Crystal record: Sr3SeTe2 (P-6m2)

Sr3SeTe2 was built from Ca3SeTe2 (P-6m2; itself a randomly generated crystal) by replacing Ca by Sr.

The geometry is from r2SCAN (VASP, 450 eV cutoff) under symmetry constraints. Single-point runs followed with the hybrid HSE06 (VASP). Values from PBEsol (Quantum ESPRESSO) and the machine-learned potential PET-OMat-S follow a separate relaxation.

Computing times, on virtual CPUs of a shared Intel Xeon server
Method | k-points | One run
r2SCAN (VASP) | 7×7×2 | not given
r2SCAN (GPAW) | 7×7×2 | 2.1 min on 8 CPUs
PBEsol (Quantum ESPRESSO) | 7×7×2 | not given
TASK (GPAW) | 7×7×2 | 1.8 min on 4 CPUs
HSE06 (VASP) | 4×4×1 | not given
PET-OMat-S | n/a | under 1 s on 1 CPU
One run is the wall time to compute the 6-atom cell from scratch, at fixed geometry with those k-points, plus any analysis of its bands, orbitals and charges, which differs between methods.

Spin-orbit coupling is left out of the properties listed below, though the crystal holds Te.

The crystal is hexagonal, P-6m2 (No. 187), with a = 4.557 Å, c = 11.897 Å. Its sites are Sr 2h (1/3, 2/3, 0.1574), 1b (0, 0, 1/2); Se 1a (0, 0, 0); Te 2i (2/3, 1/3, 0.3263).

At 0 K, PBEsol finds no imaginary vibration at the zone centre.

Property | Method and value
Band gap (eV) | r2SCAN gives 2.31, HSE06 gives 2.71, PBEsol gives 1.76
Formation energy (eV/atom) | r2SCAN gives −2.061, PBEsol gives −1.768, PET-OMat-S gives −1.776
Volume per atom (Å³) | r2SCAN gives 35.67, PBEsol gives 34.13, PET-OMat-S gives 36.00
Bulk modulus (GPa) | PBEsol gives 38, PET-OMat-S gives 34
Harmonic-mean electron mass (m_e) | r2SCAN gives 0.519, PBEsol gives 0.475
Harmonic-mean hole mass (m_e) | r2SCAN gives 0.58, PBEsol gives 0.53
Shear modulus (GPa) | PBEsol gives 21, PET-OMat-S gives 19
Debye temperature from elasticity (K) | PBEsol gives 215, PET-OMat-S gives 206
Highest TO phonon at Γ (cm⁻¹) | PBEsol gives 172, PET-OMat-S gives 166

In r2SCAN the gap is indirect; the valence edge is mainly Te p; the conduction edge is mainly Sr d.